Relaxed structures: Pmmn CuTe(001) on C2/m Ga2O3(100)

3 cells of CuTe(001) on 2 of Ga2O3(100), with [100] along [010]; the film is strained by −2.8% and −4.9% in the plane and +4.0% along its normal. The learned potential PET-MAD placed the film on the substrate, for up to three pairs of terminations. DFT then relaxed up to 6 Å on each side of the interface, with the rest of the substrate held and the rest of the film rigid, and the same atoms of each slab alone.

The interface (12 Cu, 32 Ga, 48 O and 12 Te atoms), relaxed in r2SCAN+rVV10:
104
Lattice="3.0397 0 0 0 11.6139 0 0 0 50.4" pbc="T T F"
O 1.518 1.219 7.137
O 1.518 7.026 7.137
O 1.52 4.522 7.155
O 1.52 10.329 7.155
Ga 3.038 5.777 7.414
Ga 3.038 11.584 7.414
Ga 1.519 2.866 8.015
Ga 1.519 8.673 8.015
O 3.039 2.855 9.077
O 3.039 8.661 9.077
O 0 5.8 9.305
O 0 11.607 9.305
Ga 1.52 5.769 10.319
Ga 1.52 11.575 10.319
Ga 3.038 2.958 11.025
Ga 3.038 8.765 11.025
O 1.519 1.573 11.23
O 1.518 4.153 11.16
O 1.519 7.38 11.23
O 1.518 9.96 11.16
O 0 2.749 13.049
O 0 8.556 13.049
O 0 0.141 13.137
O 0 5.948 13.137
Ga 1.52 1.353 13.217
Ga 1.52 7.16 13.217
Ga 0 4.341 14.024
Ga 0 10.148 14.024
O 1.52 1.485 15.147
O 1.52 4.299 15.063
O 1.52 7.292 15.147
O 1.52 10.106 15.063
Ga 0 1.442 16.186
Ga 0 7.249 16.186
Ga 1.52 4.431 16.993
Ga 1.52 10.237 16.993
O 0 5.643 17.073
O 0 11.45 17.073
O 0 3.035 17.162
O 0 8.842 17.162
O 1.52 4.206 18.99
O 1.52 10.013 18.99
O 1.52 1.599 19.078
O 1.52 7.406 19.078
Ga 0 2.811 19.158
Ga 0 8.618 19.158
Ga 1.52 5.799 19.966
Ga 1.52 11.606 19.966
O 0 5.756 21.005
O 0 11.563 21.005
O 0 2.942 21.088
O 0 8.749 21.088
Ga 1.52 2.9 22.127
Ga 1.52 8.707 22.127
Ga 0 0.081 22.935
Ga 0 5.888 22.935
O 1.52 1.293 23.015
O 1.52 7.1 23.015
O 1.52 4.492 23.103
O 1.52 10.299 23.103
O 0.001 5.664 24.928
O 0.001 11.472 24.921
O 0.001 3.087 25.001
O 0.001 8.886 24.99
Ga 1.521 4.283 25.119
Ga 1.521 10.084 25.102
Ga 0.001 1.469 25.837
Ga 0.001 7.276 25.842
O 1.521 1.445 26.854
O 1.521 7.236 26.859
O 1.52 10.19 27.04
O 1.52 4.383 27.076
Ga 0.001 4.372 28.134
Ga 0.001 10.177 28.09
Ga 1.52 1.46 28.745
Ga 1.52 7.268 28.752
O 0.001 0.201 28.97
O 0 2.717 29.002
O 0.001 6.015 29.024
O 0.001 8.531 28.954
Te 1.518 4.307 32.049
Te 1.522 0.454 32.07
Te 1.521 8.158 32.069
Cu 1.524 2.383 33.769
Cu 1.525 6.231 33.769
Cu 1.523 10.113 33.759
Cu 0.003 0.444 34.369
Cu 0.005 4.307 34.357
Cu 0.004 8.17 34.371
Te 0.001 2.38 36.073
Te 3.039 6.232 36.073
Te 0.003 10.114 36.058
Te 1.522 0.437 39.393
Te 1.522 4.308 39.393
Te 1.522 8.179 39.393
Cu 1.532 2.372 41.083
Cu 1.532 6.243 41.083
Cu 1.532 10.114 41.083
Cu 0.009 0.432 41.698
Cu 0.009 4.303 41.698
Cu 0.009 8.175 41.698
Te 0.004 2.368 43.396
Te 0.004 6.239 43.396
Te 0.004 10.111 43.396

The strained slab of Pmmn CuTe(001) alone (12 Cu and 12 Te atoms), relaxed in r2SCAN+rVV10:
24
Lattice="3.0397 0 0 0 11.6139 0 0 0 25.6" pbc="T T F"
Te 1.523 0.435 7.161
Te 1.523 4.306 7.161
Te 1.523 8.178 7.161
Cu 1.522 2.371 8.863
Cu 1.522 6.242 8.863
Cu 1.522 10.113 8.863
Cu 0.002 0.435 9.463
Cu 0.002 4.306 9.463
Cu 0.002 8.178 9.463
Te 0.003 2.371 11.159
Te 0.003 6.242 11.159
Te 0.003 10.114 11.159
Te 1.524 0.446 14.391
Te 1.524 4.318 14.391
Te 1.524 8.189 14.391
Cu 1.534 2.381 16.081
Cu 1.534 6.253 16.081
Cu 1.534 10.124 16.081
Cu 0.011 0.442 16.697
Cu 0.011 4.313 16.697
Cu 0.011 8.184 16.697
Te 0.006 2.378 18.394
Te 0.006 6.249 18.394
Te 0.006 10.12 18.394
